Relaxed structures from a DFT study of these cases:
- a 2-atom Al cluster on α-cristobalite SiO2(101) with 4.9 F per nm²
- a single Al adatom on α-cristobalite SiO2(101) with 4.9 F per nm²
- a 3-atom Al cluster on α-cristobalite SiO2(101) with 4.9 F per nm²
- a 4-atom Al cluster on α-cristobalite SiO2(101) with 4.9 F per nm²
- a 5-atom Al cluster on α-cristobalite SiO2(101) with 4.9 F per nm²
- a 6-atom Al cluster on α-cristobalite SiO2(101) with 4.9 F per nm²

They can include metastable forms and reference structures, such as a clean host or a free molecule. Learned potentials proposed many of the starting structures, and made any amorphous part.

A slab (Al5F8H8O56Si32, net moment 1 μB), relaxed in rev-vdW-DF2 with the first 40 atoms held:
109
Lattice="12.8567 0 0 -2.0524 12.6918 0 0 0 26.7" pbc="T T F"
H 7.08 2.814 2
H 3.353 5.987 2
H -0.375 9.16 2
H 8.755 12.333 2
H 1.73 0.184 2.474
H 10.859 3.357 2.474
H 7.132 6.53 2.474
H 3.405 9.703 2.474
O 5.86 1.102 3.332
O 2.133 4.275 3.332
O 11.262 7.448 3.332
O 7.535 10.621 3.332
Si 6.589 2.542 3.355
Si 2.862 5.715 3.355
Si -0.866 8.888 3.355
Si 8.264 12.061 3.355
Si 2.254 0.294 3.843
O 9.267 0.518 3.774
Si 11.383 3.467 3.843
O 5.539 3.691 3.774
Si 7.656 6.64 3.843
O 1.812 6.864 3.774
Si 3.929 9.813 3.843
O 10.941 10.037 3.774
O 0 2.816 3.898
O 9.129 5.989 3.898
O 5.402 9.162 3.898
O 1.675 12.335 3.898
Si 5.232 0.017 4.345
O 2.383 1.84 4.29
Si 1.505 3.19 4.345
O 11.512 5.013 4.29
Si 10.634 6.363 4.345
O 7.785 8.186 4.29
Si 6.907 9.536 4.345
O 4.058 11.359 4.29
O 7.806 2.578 4.414
O 4.078 5.75 4.414
O 0.351 8.923 4.414
O 9.48 12.096 4.414
Si 9.105 1.715 4.864
O 10.416 2.674 4.892
Si 5.378 4.888 4.865
O 6.689 5.847 4.892
Si 1.651 8.061 4.865
O 2.96 9.021 4.892
Si 10.779 11.234 4.865
O -0.767 12.193 4.892
O 5.265 0.648 5.846
O 1.534 3.822 5.846
O 10.661 6.996 5.846
O 6.94 10.18 5.841
O 8.89 1.113 6.356
O 5.166 4.288 6.36
O 1.442 7.459 6.359
O 10.566 10.631 6.357
Si 4.687 0.374 7.337
O 0.218 2.1 7.335
Si 0.96 3.547 7.339
O 9.356 5.268 7.335
Si 10.089 6.719 7.339
O 5.625 8.437 7.288
Si 6.36 9.889 7.329
O 1.885 11.623 7.331
O 3.629 1.543 7.726
O -0.102 4.709 7.736
O 9.026 7.877 7.741
O 5.294 11.043 7.74
O 10.976 0.575 7.928
Si 9.504 1.258 7.858
O 7.251 3.754 7.933
Si 5.781 4.441 7.861
O 3.529 6.932 7.935
Si 2.057 7.612 7.861
O -0.209 10.094 7.933
Si -1.68 10.78 7.86
Si 12.487 0.981 8.35
O 9.674 2.817 8.283
O 5.954 6.002 8.28
Si 5.045 7.34 8.335
O 2.222 9.174 8.278
Si 1.302 10.504 8.349
O -1.506 12.341 8.28
O 5.89 0.42 8.428
O 2.165 3.599 8.428
Si 8.764 4.153 8.352
O 11.299 6.777 8.422
O 7.559 9.935 8.424
Si 3.472 2.73 8.826
Si -0.255 5.904 8.827
Si 8.867 9.071 8.834
Si 5.142 12.239 8.833
O 8.509 0.49 8.88
O 4.788 3.67 8.886
O 1.059 6.846 8.884
O 10.178 10.02 8.882
F 12.521 1.561 9.825
F 8.809 4.733 9.828
F 5.117 7.975 9.786
F 1.34 11.089 9.822
F 3.261 2.087 10.258
F -0.48 5.289 10.269
F 8.66 8.463 10.277
F 4.929 11.633 10.276
Al 5.69 4.6 12.317
Al 1.991 7.838 12.277
Al 4.035 6.447 12.761
Al 1.441 5.383 13.023
Al 3.321 3.747 13.065

A slab (Al5F8H8O56Si32, net moment 1 μB), relaxed in PBEsol with the first 40 atoms held:
109
Lattice="12.8567 0 0 -2.0524 12.6918 0 0 0 26.7" pbc="T T F"
H 7.08 2.814 2
H 3.353 5.987 2
H -0.375 9.16 2
H 8.755 12.333 2
H 1.73 0.184 2.474
H 10.859 3.357 2.474
H 7.132 6.53 2.474
H 3.405 9.703 2.474
O 5.86 1.102 3.332
O 2.133 4.275 3.332
O 11.262 7.448 3.332
O 7.535 10.621 3.332
Si 6.589 2.542 3.355
Si 2.862 5.715 3.355
Si -0.866 8.888 3.355
Si 8.264 12.061 3.355
Si 2.254 0.294 3.843
O 9.267 0.518 3.774
Si 11.383 3.467 3.843
O 5.539 3.691 3.774
Si 7.656 6.64 3.843
O 1.812 6.864 3.774
Si 3.929 9.813 3.843
O 10.941 10.037 3.774
O 0 2.816 3.898
O 9.129 5.989 3.898
O 5.402 9.162 3.898
O 1.675 12.335 3.898
Si 5.232 0.017 4.345
O 2.383 1.84 4.29
Si 1.505 3.19 4.345
O 11.512 5.013 4.29
Si 10.634 6.363 4.345
O 7.785 8.186 4.29
Si 6.907 9.536 4.345
O 4.058 11.359 4.29
O 7.806 2.578 4.414
O 4.078 5.75 4.414
O 0.351 8.923 4.414
O 9.48 12.096 4.414
Si 9.107 1.718 4.858
O 10.414 2.675 4.882
Si 5.379 4.891 4.858
O 6.686 5.848 4.882
Si 1.652 8.064 4.858
O 2.96 9.021 4.883
Si 10.781 11.237 4.858
O -0.768 12.194 4.882
O 5.261 0.638 5.847
O 1.543 3.821 5.842
O 10.66 6.983 5.847
O 6.935 10.156 5.847
O 8.906 1.129 6.354
O 5.176 4.301 6.354
O 1.447 7.476 6.354
O 10.576 10.65 6.353
Si 4.716 0.37 7.349
O 0.237 2.098 7.318
Si 0.981 3.538 7.334
Si 10.107 6.72 7.348
O 9.352 5.285 7.363
O 5.641 8.456 7.372
Si 6.39 9.893 7.35
O 1.923 11.621 7.368
O -0.073 4.696 7.745
O 3.661 1.531 7.752
O 9.063 7.886 7.756
O 5.339 11.057 7.753
O 10.986 0.608 7.933
Si 9.515 1.285 7.852
O 7.251 3.771 7.935
Si 5.784 4.453 7.854
O 3.531 6.946 7.921
Si 2.061 7.621 7.852
O -0.193 10.123 7.918
Si -1.663 10.796 7.851
Si 12.499 0.994 8.338
O 9.675 2.84 8.282
O 5.947 6.006 8.286
O 2.217 9.172 8.295
O -1.504 12.354 8.279
O 5.929 0.432 8.419
O 2.184 3.584 8.417
Si 8.757 4.166 8.364
O 11.325 6.763 8.416
Si 5.035 7.336 8.366
O 7.606 9.953 8.418
Si 1.311 10.507 8.365
Si 3.497 2.732 8.828
Si -0.228 5.899 8.822
Si 8.907 9.087 8.838
Si 5.179 12.257 8.832
O 8.536 0.514 8.878
O 4.795 3.688 8.878
O 1.08 6.842 8.874
O 10.22 10.022 8.877
F 12.56 1.591 9.806
F 8.792 4.719 9.844
F 5.055 7.886 9.846
F 1.332 11.064 9.842
F 3.284 2.143 10.274
F -0.438 5.301 10.265
F 8.688 8.487 10.276
F 4.964 11.665 10.275
Al 8.475 12.385 12.055
Al -1.81 12.459 12.525
Al 10.018 2.179 12.621
Al 0.336 2.192 13.417
Al 11.241 1.016 14.414

A slab (Al5F8H8O56Si32, net moment 1 μB), relaxed in rev-vdW-DF2 with the first 40 atoms held:
109
Lattice="12.8567 0 0 -2.0524 12.6918 0 0 0 26.7" pbc="T T F"
H 7.08 2.814 2
H 3.353 5.987 2
H -0.375 9.16 2
H 8.755 12.333 2
H 1.73 0.184 2.474
H 10.859 3.357 2.474
H 7.132 6.53 2.474
H 3.405 9.703 2.474
O 5.86 1.102 3.332
O 2.133 4.275 3.332
O 11.262 7.448 3.332
O 7.535 10.621 3.332
Si 6.589 2.542 3.355
Si 2.862 5.715 3.355
Si -0.866 8.888 3.355
Si 8.264 12.061 3.355
Si 2.254 0.294 3.843
O 9.267 0.518 3.774
Si 11.383 3.467 3.843
O 5.539 3.691 3.774
Si 7.656 6.64 3.843
O 1.812 6.864 3.774
Si 3.929 9.813 3.843
O 10.941 10.037 3.774
O 0 2.816 3.898
O 9.129 5.989 3.898
O 5.402 9.162 3.898
O 1.675 12.335 3.898
Si 5.232 0.017 4.345
O 2.383 1.84 4.29
Si 1.505 3.19 4.345
O 11.512 5.013 4.29
Si 10.634 6.363 4.345
O 7.785 8.186 4.29
Si 6.907 9.536 4.345
O 4.058 11.359 4.29
O 7.806 2.578 4.414
O 4.078 5.75 4.414
O 0.351 8.923 4.414
O 9.48 12.096 4.414
Si 9.105 1.715 4.864
O 10.416 2.675 4.893
Si 5.377 4.888 4.865
O 6.688 5.848 4.892
Si 1.65 8.061 4.865
O 2.961 9.021 4.893
Si 10.779 11.233 4.865
O -0.767 12.193 4.892
O 5.262 0.649 5.847
O 1.544 3.835 5.841
O 10.663 6.994 5.847
O 6.936 10.168 5.847
O 8.892 1.112 6.355
O 5.165 4.283 6.357
O 1.436 7.458 6.357
O 10.565 10.631 6.356
Si 4.695 0.364 7.341
O 0.228 2.083 7.275
Si 0.963 3.536 7.326
O 9.345 5.266 7.328
Si 10.089 6.713 7.341
O 5.632 8.438 7.337
Si 6.371 9.888 7.343
O 1.913 11.603 7.334
O 3.626 1.517 7.747
O -0.108 4.684 7.74
O 9.03 7.873 7.748
O 5.304 11.045 7.746
O 10.982 0.577 7.924
Si 9.508 1.26 7.856
O 7.248 3.74 7.934
Si 5.778 4.428 7.86
O 3.527 6.917 7.921
Si 2.054 7.598 7.859
O -0.197 10.093 7.918
Si -1.67 10.773 7.856
Si 12.5 0.981 8.31
O 9.681 2.821 8.278
Si 8.76 4.15 8.348
O 5.951 5.988 8.283
Si 5.037 7.321 8.35
O 2.222 9.155 8.292
O -1.498 12.339 8.271
O 5.902 0.424 8.426
O 2.156 3.574 8.427
O 11.298 6.754 8.427
O 7.58 9.945 8.427
Si 1.312 10.492 8.351
Si 3.469 2.715 8.835
Si -0.255 5.882 8.83
Si 8.882 9.071 8.841
Si 5.152 12.242 8.837
O 8.52 0.492 8.881
O 4.778 3.666 8.881
O 1.063 6.821 8.879
O 10.203 10.002 8.881
F 12.565 1.614 9.769
F 8.803 4.736 9.822
F 5.066 7.899 9.826
F 1.34 11.079 9.823
F 3.256 2.112 10.281
F -0.464 5.269 10.273
F 8.663 8.454 10.279
F 4.934 11.635 10.279
Al 8.464 12.297 11.962
Al -1.791 12.37 12.414
Al 9.991 2.123 12.501
Al 0.384 2.135 13.299
Al 11.254 0.98 14.31

A slab (Al6F8H8O56Si32), relaxed in r2SCAN+rVV10 with the first 40 atoms held:
110
Lattice="12.8567 0 0 -2.0524 12.6918 0 0 0 26.7" pbc="T T F"
H 7.08 2.814 2
H 3.353 5.987 2
H -0.375 9.16 2
H 8.755 12.333 2
H 1.73 0.184 2.474
H 10.859 3.357 2.474
H 7.132 6.53 2.474
H 3.405 9.703 2.474
O 5.86 1.102 3.332
O 2.133 4.275 3.332
O 11.262 7.448 3.332
O 7.535 10.621 3.332
Si 6.589 2.542 3.355
Si 2.862 5.715 3.355
Si -0.866 8.888 3.355
Si 8.264 12.061 3.355
Si 2.254 0.294 3.843
O 9.267 0.518 3.774
Si 11.383 3.467 3.843
O 5.539 3.691 3.774
Si 7.656 6.64 3.843
O 1.812 6.864 3.774
Si 3.929 9.813 3.843
O 10.941 10.037 3.774
O 0 2.816 3.898
O 9.129 5.989 3.898
O 5.402 9.162 3.898
O 1.675 12.335 3.898
Si 5.232 0.017 4.345
O 2.383 1.84 4.29
Si 1.505 3.19 4.345
O 11.512 5.013 4.29
Si 10.634 6.363 4.345
O 7.785 8.186 4.29
Si 6.907 9.536 4.345
O 4.058 11.359 4.29
O 7.806 2.578 4.414
O 4.078 5.75 4.414
O 0.351 8.923 4.414
O 9.48 12.096 4.414
Si 9.103 1.718 4.847
Si 5.376 4.891 4.846
Si 1.649 8.065 4.847
Si 10.779 11.238 4.846
O 10.408 2.673 4.867
O 6.68 5.846 4.867
O 2.954 9.019 4.867
O -0.774 12.193 4.867
O 5.273 0.668 5.824
O 1.537 3.812 5.835
O 10.663 6.99 5.835
O 6.936 10.165 5.834
O 8.899 1.123 6.332
O 5.168 4.299 6.332
O 1.449 7.476 6.336
O 10.579 10.646 6.333
O 1.911 11.618 7.234
Si 4.698 0.367 7.3
O 0.218 2.117 7.33
Si 0.974 3.545 7.323
O 9.365 5.278 7.323
Si 10.107 6.714 7.324
O 5.646 8.444 7.316
Si 6.378 9.884 7.321
O 3.646 1.515 7.724
O -0.06 4.719 7.714
O 9.059 7.872 7.731
O 5.327 11.036 7.732
Si 9.5 1.274 7.827
Si 5.777 4.443 7.823
Si 2.055 7.636 7.829
Si -1.671 10.803 7.826
O 10.97 0.611 7.903
O 7.249 3.786 7.888
O 3.524 6.973 7.909
O -0.198 10.15 7.901
O 9.648 2.827 8.245
O 5.919 5.995 8.249
O 2.201 9.193 8.237
O -1.533 12.357 8.243
Si 12.477 0.996 8.32
Si 8.755 4.163 8.313
Si 5.037 7.337 8.318
Si 1.318 10.536 8.273
O 5.897 0.39 8.381
O 2.188 3.576 8.387
O 11.318 6.759 8.39
O 7.591 9.932 8.385
O 8.507 0.5 8.831
Si 3.49 2.719 8.791
O 4.795 3.659 8.829
Si -0.231 5.909 8.793
O 1.068 6.861 8.839
Si 8.898 9.083 8.786
O 10.198 10.023 8.83
Si 5.157 12.244 8.791
F 1.414 11.195 9.7
F 12.514 1.556 9.789
F 8.786 4.732 9.778
F 5.097 7.918 9.778
F 3.284 2.125 10.226
F -0.433 5.283 10.214
F 8.677 8.485 10.225
F 4.948 11.651 10.229
Al 1.448 7.934 12.094
Al 10.953 11.046 12.357
Al -0.936 8.338 12.636
Al 0.518 10.614 12.713
Al 2.982 9.818 12.834
Al 9.477 9.096 13.072

A slab (Al6F8H8O56Si32), relaxed in r2SCAN+rVV10 with the first 40 atoms held:
110
Lattice="12.8567 0 0 -2.0524 12.6918 0 0 0 26.7" pbc="T T F"
H 7.08 2.814 2
H 3.353 5.987 2
H -0.375 9.16 2
H 8.755 12.333 2
H 1.73 0.184 2.474
H 10.859 3.357 2.474
H 7.132 6.53 2.474
H 3.405 9.703 2.474
O 5.86 1.102 3.332
O 2.133 4.275 3.332
O 11.262 7.448 3.332
O 7.535 10.621 3.332
Si 6.589 2.542 3.355
Si 2.862 5.715 3.355
Si -0.866 8.888 3.355
Si 8.264 12.061 3.355
Si 2.254 0.294 3.843
O 9.267 0.518 3.774
Si 11.383 3.467 3.843
O 5.539 3.691 3.774
Si 7.656 6.64 3.843
O 1.812 6.864 3.774
Si 3.929 9.813 3.843
O 10.941 10.037 3.774
O 0 2.816 3.898
O 9.129 5.989 3.898
O 5.402 9.162 3.898
O 1.675 12.335 3.898
Si 5.232 0.017 4.345
O 2.383 1.84 4.29
Si 1.505 3.19 4.345
O 11.512 5.013 4.29
Si 10.634 6.363 4.345
O 7.785 8.186 4.29
Si 6.907 9.536 4.345
O 4.058 11.359 4.29
O 7.806 2.578 4.414
O 4.078 5.75 4.414
O 0.351 8.923 4.414
O 9.48 12.096 4.414
Si 9.104 1.719 4.847
Si 5.376 4.891 4.846
Si 1.649 8.064 4.846
Si 10.778 11.238 4.846
O 10.408 2.674 4.867
O 6.68 5.847 4.867
O 2.953 9.02 4.867
O -0.774 12.192 4.867
O 5.258 0.645 5.834
O 1.548 3.842 5.823
O 10.661 6.988 5.836
O 6.94 10.162 5.835
O 8.903 1.128 6.334
O 5.175 4.297 6.332
O 1.443 7.472 6.332
O 10.576 10.65 6.335
O 0.238 2.098 7.23
Si 4.704 0.369 7.324
Si 0.972 3.538 7.298
O 9.347 5.287 7.326
Si 10.101 6.716 7.324
O 5.637 8.455 7.322
Si 6.379 9.89 7.322
O 1.919 11.62 7.325
O 3.653 1.522 7.733
O -0.083 4.683 7.722
O 9.067 7.885 7.731
O 5.333 11.051 7.722
Si 9.51 1.283 7.827
Si 5.774 4.45 7.828
Si 2.05 7.617 7.825
Si -1.67 10.807 7.825
O 10.984 0.63 7.896
O 7.242 3.786 7.911
O 3.523 6.96 7.892
O -0.202 10.142 7.897
O 9.651 2.837 8.243
O 5.924 6.004 8.242
O -1.523 12.365 8.232
Si 12.501 1.013 8.264
Si 8.751 4.167 8.321
Si 5.03 7.338 8.313
O 2.191 9.169 8.25
Si 1.307 10.51 8.319
O 5.92 0.419 8.384
O 2.168 3.563 8.381
O 11.316 6.745 8.387
O 7.589 9.932 8.391
O 8.525 0.502 8.832
Si 3.482 2.728 8.794
O 4.777 3.681 8.832
Si -0.236 5.889 8.787
O 1.068 6.829 8.829
Si 8.901 9.092 8.791
O 10.201 10.035 8.837
Si 5.17 12.255 8.786
F -0.257 1.672 9.693
F 8.801 4.737 9.786
F 5.068 7.908 9.778
F 1.348 11.08 9.783
F 3.273 2.14 10.232
F -0.447 5.292 10.223
F 8.696 8.481 10.226
F 4.947 11.645 10.216
Al 10.028 0.864 12.428
Al 0.074 1.304 12.623
Al 7.044 11.278 12.61
Al 9.94 11.702 12.55
Al 11.176 3.163 12.918
Al 8.758 9.458 13.142

A slab (Al6F8H8O56Si32), relaxed in r2SCAN+rVV10 with the first 40 atoms held:
110
Lattice="12.8567 0 0 -2.0524 12.6918 0 0 0 26.7" pbc="T T F"
H 7.08 2.814 2
H 3.353 5.987 2
H -0.375 9.16 2
H 8.755 12.333 2
H 1.73 0.184 2.474
H 10.859 3.357 2.474
H 7.132 6.53 2.474
H 3.405 9.703 2.474
O 5.86 1.102 3.332
O 2.133 4.275 3.332
O 11.262 7.448 3.332
O 7.535 10.621 3.332
Si 6.589 2.542 3.355
Si 2.862 5.715 3.355
Si -0.866 8.888 3.355
Si 8.264 12.061 3.355
Si 2.254 0.294 3.843
O 9.267 0.518 3.774
Si 11.383 3.467 3.843
O 5.539 3.691 3.774
Si 7.656 6.64 3.843
O 1.812 6.864 3.774
Si 3.929 9.813 3.843
O 10.941 10.037 3.774
O 0 2.816 3.898
O 9.129 5.989 3.898
O 5.402 9.162 3.898
O 1.675 12.335 3.898
Si 5.232 0.017 4.345
O 2.383 1.84 4.29
Si 1.505 3.19 4.345
O 11.512 5.013 4.29
Si 10.634 6.363 4.345
O 7.785 8.186 4.29
Si 6.907 9.536 4.345
O 4.058 11.359 4.29
O 7.806 2.578 4.414
O 4.078 5.75 4.414
O 0.351 8.923 4.414
O 9.48 12.096 4.414
Si 9.104 1.718 4.846
Si 5.377 4.891 4.848
Si 1.649 8.064 4.847
Si 10.778 11.237 4.846
O 10.408 2.674 4.867
O 6.68 5.847 4.866
O 2.953 9.02 4.867
O -0.774 12.193 4.867
O 5.268 0.645 5.833
O 1.528 3.823 5.832
O 10.674 7.011 5.825
O 6.93 10.162 5.836
O 8.901 1.126 6.332
O 5.183 4.302 6.338
O 1.45 7.472 6.333
O 10.574 10.645 6.331
Si 4.704 0.376 7.32
O 0.232 2.112 7.321
Si 0.968 3.55 7.319
O 9.356 5.285 7.252
Si 10.098 6.723 7.303
O 5.62 8.467 7.336
Si 6.373 9.897 7.327
O 1.909 11.633 7.322
O 3.655 1.538 7.71
O -0.078 4.707 7.729
O 9.05 7.876 7.718
O 5.339 11.067 7.731
Si 9.51 1.288 7.822
Si 5.782 4.459 7.835
Si 2.048 7.628 7.829
Si -1.675 10.797 7.823
O 10.977 0.621 7.9
O 7.255 3.806 7.918
O 3.515 6.964 7.915
O -0.204 10.138 7.892
O 9.663 2.847 8.219
O 5.921 6.014 8.248
O 2.197 9.183 8.241
O -1.53 12.351 8.239
Si 12.487 0.995 8.314
Si 8.776 4.185 8.276
Si 5.024 7.346 8.328
Si 1.303 10.517 8.312
O 5.911 0.421 8.39
O 2.185 3.598 8.378
O 11.296 6.748 8.384
O 7.59 9.933 8.386
O 8.521 0.527 8.837
Si 3.487 2.74 8.775
O 4.788 3.679 8.834
Si -0.247 5.911 8.793
O 1.049 6.862 8.833
Si 8.894 9.078 8.788
O 10.198 10.019 8.831
Si 5.171 12.271 8.796
F 8.892 4.812 9.718
F 12.533 1.561 9.779
F 5.072 7.909 9.795
F 1.339 11.086 9.777
F 3.245 2.12 10.199
F -0.457 5.32 10.229
F 8.688 8.479 10.221
F 4.961 11.671 10.23
Al 6.941 5.748 12.521
Al 7.706 2.909 12.595
Al 5.966 1.153 12.673
Al 5.231 3.974 12.722
Al 9.342 4.92 12.842
Al 3.611 1.988 13.232

A slab (Al6F8H8O56Si32), relaxed in r2SCAN+rVV10 with the first 40 atoms held:
110
Lattice="12.8567 0 0 -2.0524 12.6918 0 0 0 26.7" pbc="T T F"
H 7.08 2.814 2
H 3.353 5.987 2
H -0.375 9.16 2
H 8.755 12.333 2
H 1.73 0.184 2.474
H 10.859 3.357 2.474
H 7.132 6.53 2.474
H 3.405 9.703 2.474
O 5.86 1.102 3.332
O 2.133 4.275 3.332
O 11.262 7.448 3.332
O 7.535 10.621 3.332
Si 6.589 2.542 3.355
Si 2.862 5.715 3.355
Si -0.866 8.888 3.355
Si 8.264 12.061 3.355
Si 2.254 0.294 3.843
O 9.267 0.518 3.774
Si 11.383 3.467 3.843
O 5.539 3.691 3.774
Si 7.656 6.64 3.843
O 1.812 6.864 3.774
Si 3.929 9.813 3.843
O 10.941 10.037 3.774
O 0 2.816 3.898
O 9.129 5.989 3.898
O 5.402 9.162 3.898
O 1.675 12.335 3.898
Si 5.232 0.017 4.345
O 2.383 1.84 4.29
Si 1.505 3.19 4.345
O 11.512 5.013 4.29
Si 10.634 6.363 4.345
O 7.785 8.186 4.29
Si 6.907 9.536 4.345
O 4.058 11.359 4.29
O 7.806 2.578 4.414
O 4.078 5.75 4.414
O 0.351 8.923 4.414
O 9.48 12.096 4.414
Si 9.104 1.719 4.845
Si 5.376 4.892 4.845
Si 1.649 8.065 4.845
Si 10.778 11.238 4.845
O 10.408 2.673 4.865
O 6.68 5.846 4.865
O 2.953 9.019 4.865
O -0.775 12.192 4.865
O 5.26 0.641 5.836
O 1.534 3.816 5.835
O 10.671 7.003 5.828
O 6.935 10.161 5.835
O 8.903 1.128 6.331
O 5.175 4.301 6.331
O 1.447 7.469 6.33
O 10.574 10.645 6.33
Si 4.71 0.363 7.327
O 0.255 2.092 7.319
Si 0.985 3.533 7.324
O 9.373 5.263 7.258
Si 10.106 6.705 7.308
O 5.63 8.449 7.312
Si 6.376 9.882 7.322
O 1.915 11.621 7.323
O 3.664 1.52 7.738
O -0.068 4.682 7.736
O 9.052 7.849 7.731
O 5.332 11.038 7.735
Si 9.512 1.271 7.823
Si 5.782 4.453 7.822
Si 2.049 7.617 7.824
Si -1.676 10.785 7.822
O 10.986 0.621 7.881
O 7.256 3.799 7.883
O 3.519 6.957 7.897
O -0.203 10.131 7.885
O 9.653 2.828 8.238
O 5.924 6.005 8.24
O 2.193 9.169 8.245
Si 12.492 0.986 8.312
Si 8.77 4.168 8.274
Si 5.027 7.338 8.31
Si 1.304 10.506 8.311
O -1.536 12.335 8.253
O 5.925 0.401 8.387
O 2.198 3.577 8.385
O 11.309 6.729 8.382
O 7.591 9.909 8.383
O 8.539 0.477 8.823
Si 3.501 2.727 8.799
O 4.8 3.674 8.829
Si -0.237 5.889 8.795
O 1.059 6.84 8.828
Si 8.895 9.057 8.792
O 10.199 9.996 8.824
Si 5.176 12.242 8.803
F 8.84 4.806 9.714
F 12.525 1.561 9.775
F 5.069 7.91 9.772
F 1.331 11.071 9.777
F 3.294 2.144 10.237
F -0.443 5.306 10.234
F 8.691 8.469 10.229
F 4.969 11.634 10.231
Al 6.797 2.724 11.743
Al 9.601 2.587 12.209
Al 8.086 4.891 13.08
Al 7.911 1.011 13.308
Al 6.411 3.333 14.234
Al 9.169 3.197 14.694

A slab (Al6F8H8O56Si32), relaxed in r2SCAN+rVV10 with the first 40 atoms held:
110
Lattice="12.8567 0 0 -2.0524 12.6918 0 0 0 26.7" pbc="T T F"
H 7.08 2.814 2
H 3.353 5.987 2
H -0.375 9.16 2
H 8.755 12.333 2
H 1.73 0.184 2.474
H 10.859 3.357 2.474
H 7.132 6.53 2.474
H 3.405 9.703 2.474
O 5.86 1.102 3.332
O 2.133 4.275 3.332
O 11.262 7.448 3.332
O 7.535 10.621 3.332
Si 6.589 2.542 3.355
Si 2.862 5.715 3.355
Si -0.866 8.888 3.355
Si 8.264 12.061 3.355
Si 2.254 0.294 3.843
O 9.267 0.518 3.774
Si 11.383 3.467 3.843
O 5.539 3.691 3.774
Si 7.656 6.64 3.843
O 1.812 6.864 3.774
Si 3.929 9.813 3.843
O 10.941 10.037 3.774
O 0 2.816 3.898
O 9.129 5.989 3.898
O 5.402 9.162 3.898
O 1.675 12.335 3.898
Si 5.232 0.017 4.345
O 2.383 1.84 4.29
Si 1.505 3.19 4.345
O 11.512 5.013 4.29
Si 10.634 6.363 4.345
O 7.785 8.186 4.29
Si 6.907 9.536 4.345
O 4.058 11.359 4.29
O 7.806 2.578 4.414
O 4.078 5.75 4.414
O 0.351 8.923 4.414
O 9.48 12.096 4.414
Si 9.104 1.719 4.846
Si 5.376 4.892 4.845
Si 1.649 8.065 4.845
Si 10.778 11.238 4.845
O 10.407 2.674 4.864
O 6.68 5.846 4.865
O 2.953 9.019 4.865
O -0.774 12.191 4.865
O 5.259 0.643 5.835
O 1.543 3.832 5.828
O 10.659 6.987 5.836
O 6.931 10.162 5.835
O 8.913 1.127 6.332
O 5.173 4.298 6.33
O 1.444 7.471 6.33
O 10.576 10.645 6.33
Si 4.703 0.36 7.322
O 0.236 2.096 7.252
Si 0.973 3.536 7.306
O 9.347 5.286 7.32
Si 10.102 6.715 7.324
O 5.64 8.449 7.321
Si 6.378 9.887 7.325
O 1.914 11.614 7.313
O 3.653 1.514 7.732
O -0.079 4.683 7.724
O 9.066 7.879 7.736
O 5.329 11.04 7.736
Si 9.508 1.281 7.829
Si 5.773 4.446 7.825
Si 2.049 7.614 7.823
Si -1.673 10.795 7.821
O 10.984 0.629 7.903
O 7.243 3.787 7.901
O 3.523 6.961 7.887
O -0.203 10.135 7.887
O 9.65 2.838 8.236
O 5.917 5.998 8.245
O 2.188 9.165 8.249
O -1.524 12.352 8.229
Si 12.502 1 8.274
Si 8.751 4.167 8.313
Si 5.029 7.336 8.312
Si 1.305 10.506 8.31
O 5.912 0.4 8.387
O 2.174 3.558 8.382
O 11.317 6.74 8.385
O 7.594 9.928 8.384
O 8.514 0.504 8.82
Si 3.485 2.719 8.793
O 4.78 3.671 8.827
Si -0.236 5.887 8.791
O 1.067 6.827 8.825
Si 8.898 9.082 8.801
O 10.203 10.021 8.832
Si 5.167 12.246 8.799
F -0.253 1.63 9.716
F 8.794 4.737 9.778
F 5.059 7.902 9.776
F 1.34 11.081 9.772
F 3.28 2.134 10.232
F -0.441 5.292 10.226
F 8.693 8.486 10.235
F 4.956 11.659 10.235
Al 8.729 12.093 11.762
Al 10.4 2.182 12.212
Al -0.008 0.881 13.061
Al 9.005 0.373 13.359
Al 9.415 11.771 14.243
Al 11.081 1.819 14.689
